Relaxed surfaces of AuAg3Cu8O6 (C2/m)

Miller indices refer to the conventional cell with roughly a = 6.9 Å, b = 5.8 Å, c = 13.2 Å, beta = 100.9°. A slab's termination, or an adsorbate's site, needn't be the most stable one. Unless it was free, the lattice is the bulk crystal's, which may come from another functional.

A (20-1) slab (12 Ag, 4 Au, 32 Cu and 24 O atoms), relaxed in r2SCAN+U:
72
Lattice="5.8626 0 0 2.9313 13.1536 0 0 0 28.8677" pbc="T T F"
O 5.863 4.435 7.103
O 2.931 2.351 7.419
Cu 1.466 3.427 7.434
Cu 4.397 3.427 7.434
Cu 5.863 5.541 8.532
Ag 2.931 5.467 8.606
Ag 5.863 1.696 8.819
O 2.931 8.632 8.828
Au 2.931 1.261 9.083
Cu 4.37 7.696 9.411
Cu 7.355 7.696 9.411
O 5.863 6.746 9.918
Cu 2.931 9.871 10.154
Ag 5.863 9.89 10.314
O 2.931 0.095 10.746
O 2.931 4.509 10.683
Cu 1.472 3.431 10.938
Cu 4.39 3.431 10.938
O 5.863 2.319 10.988
Cu 4.415 12.155 11.016
Cu 7.31 12.155 11.016
O 2.931 11.171 11.451
Ag 5.863 5.75 11.865
Cu 2.931 5.708 12.061
O 5.863 8.974 12.381
Ag 2.931 1.339 12.581
Au 5.863 1.421 12.783
Cu 4.404 7.986 12.91
Cu 7.321 7.986 12.91
O 2.931 6.983 13.38
Ag 2.931 10.407 13.501
Cu 5.863 10.269 13.672
O 5.863 4.945 13.898
Cu 1.46 3.867 14.143
Cu 4.402 3.867 14.143
O 2.931 2.767 14.254
O 5.863 0.582 14.614
Cu 4.402 12.636 14.725
Cu 7.323 12.636 14.725
O 5.863 11.558 14.97
Cu 5.863 6.234 15.196
Ag 2.931 6.096 15.367
O 2.931 9.52 15.488
Cu 4.404 8.517 15.958
Cu 7.321 8.517 15.958
Au 2.931 1.928 16.085
Ag 5.863 2.01 16.286
O 5.863 7.529 16.487
Cu 2.931 10.795 16.807
Ag 5.863 10.753 17.003
O 2.931 5.332 17.417
O 2.931 1.03 17.879
Cu 1.447 4.348 17.851
Cu 4.415 4.348 17.851
Cu 4.39 13.072 17.93
Cu 7.335 13.072 17.93
O 5.863 3.254 18.122
O 2.931 11.994 18.185
Ag 5.863 6.613 18.554
Cu 2.931 6.632 18.714
O 5.863 9.757 18.95
Cu 4.37 8.807 19.457
Cu 7.355 8.807 19.457
Au 5.863 2.089 19.785
Ag 2.931 1.653 20.049
O 2.931 7.871 20.04
Ag 2.931 11.036 20.262
Cu 5.863 10.962 20.336
O 5.863 0.999 21.449
Cu 4.397 13.076 21.434
Cu 7.329 13.076 21.434
O 5.863 12.068 21.765

A (10-1) slab (12 Ag, 4 Au, 32 Cu and 24 O atoms), relaxed in r2SCAN+U with the first 29 atoms held:
72
Lattice="5.8626 0 0 0 14.2341 0 0 0 26.6102" pbc="T T F"
Cu 1.475 4.34 11.15
Cu 4.388 4.34 11.15
O 0 10.156 11.187
O 0 3.295 11.493
Ag 0 6.844 11.641
Cu 2.931 6.883 11.671
Cu 1.466 9.307 11.905
Cu 4.397 9.307 11.905
Cu 0 11.731 12.138
Ag 2.931 11.77 12.168
O 2.931 1.084 12.317
O 2.931 8.458 12.623
Cu 1.456 0.04 12.66
Cu 4.406 0.04 12.66
O 0 13.273 13.137
Au 0 2.92 13.473
Ag 2.931 2.92 13.473
O 0 6.801 13.809
Cu 1.456 5.8 14.286
Cu 4.406 5.8 14.286
O 2.931 11.616 14.323
O 2.931 4.755 14.629
Cu 0 8.343 14.807
Ag 2.931 8.303 14.778
Cu 1.466 10.767 15.041
Cu 4.397 10.767 15.041
Ag 0 13.23 15.305
Cu 2.931 13.191 15.275
O 0 2.544 15.453
O 0 4.136 7.207
Cu 1.358 3.178 7.937
Cu 4.504 3.178 7.937
Au 0 0.885 8.004
Ag 2.931 0.14 8.127
O 2.931 8.685 8.068
O 0 12.968 8.059
Cu 0 5.522 8.373
Ag 2.931 5.465 8.42
O 2.931 2.39 8.479
Cu 1.498 7.846 8.79
Cu 4.365 7.846 8.79
Ag 0 10.116 8.93
Cu 1.438 12.452 9.047
Cu 4.425 12.452 9.047
Cu 2.931 10.193 9.098
O 0 7.009 9.452
O 2.931 11.851 9.955
Au 2.931 1.796 10.43
Ag 0 1.14 10.693
O 2.931 5.347 10.67
O 0 9.925 15.727
Cu 1.474 1.494 15.809
Cu 4.389 1.494 15.809
O 2.931 0.481 16.244
Au 2.931 4.108 16.573
Ag 0 4.35 16.695
O 2.931 8.028 16.918
Cu 1.401 7.103 17.354
Cu 4.462 7.103 17.354
O 0 12.706 17.429
O 0 6.091 17.849
Ag 0 9.428 17.94
Cu 2.931 9.584 17.891
Cu 1.496 11.893 18.131
Cu 4.367 11.893 18.131
Cu 0 0.052 18.368
Ag 2.931 0.067 18.51
O 2.931 3.465 18.455
Cu 1.476 2.408 18.741
Cu 4.386 2.408 18.741
O 2.931 11.095 18.901
O 0 1.554 19.353

A (100) slab (12 Ag, 4 Au, 32 Cu and 24 O atoms), relaxed in r2SCAN+U with the first 24 atoms held:
72
Lattice="5.8626 0 0 0 12.9369 0 0 0 28.2443" pbc="T T F"
Cu 2.931 8.109 12.247
Ag 0 8.129 12.292
Au 0 12.449 12.593
Ag 2.931 12.449 12.593
Ag 0 3.832 12.893
Cu 2.931 3.852 12.938
O 2.931 8.973 13.868
Cu 1.475 10.08 13.936
Cu 4.388 10.08 13.936
O 0 6.949 14.102
O 0 11.16 14.142
Cu 1.466 5.858 14.318
Cu 4.397 5.858 14.318
O 2.931 0.556 14.494
O 2.931 4.767 14.534
Cu 1.456 1.636 14.7
Cu 4.406 1.636 14.7
O 0 2.743 14.768
Cu 0 7.865 15.698
Ag 2.931 7.885 15.743
Ag 0 12.205 16.044
Au 2.931 12.205 16.044
Ag 2.931 3.588 16.344
Cu 0 3.608 16.389
O 2.931 1.314 7.533
O 0 7.47 7.471
Cu 1.454 2.352 7.792
Cu 4.408 2.352 7.792
O 0 3.431 7.759
O 2.931 5.397 7.766
Cu 1.478 6.465 7.798
Cu 4.385 6.465 7.798
Ag 0 0.4 8.832
Ag 2.931 8.537 8.884
Au 2.931 0.026 9.042
Cu 0 8.427 8.991
Cu 0 4.192 9.408
Ag 2.931 4.183 9.46
Cu 1.493 10.47 10.443
Cu 4.37 10.47 10.443
O 0 9.416 10.539
O 2.931 11.6 10.553
O 2.931 7.169 10.705
Cu 1.46 6.095 10.906
Cu 4.403 6.095 10.906
O 0 0.817 11.082
O 0 4.989 11.086
Cu 1.474 1.903 11.268
Cu 4.389 1.903 11.268
O 2.931 3.018 11.298
O 0 8.644 17.344
Cu 1.468 9.744 17.312
Cu 4.395 9.744 17.312
O 2.931 6.561 17.497
O 2.931 10.84 17.518
Cu 1.503 5.429 17.772
Cu 4.36 5.429 17.772
O 0 4.426 18.074
O 0 12.365 18.283
Cu 2.931 2.336 18.447
Ag 0 2.266 18.66
Cu 1.508 0.209 19.022
Cu 4.354 0.209 19.022
Cu 2.931 7.192 19.226
Ag 0 7.317 19.189
O 2.931 1.024 19.79
Au 0 10.949 19.789
Ag 2.931 10.731 19.855
O 2.931 7.637 20.98
Cu 1.477 8.705 21.01
Cu 4.386 8.705 21.01
O 0 9.702 21.358
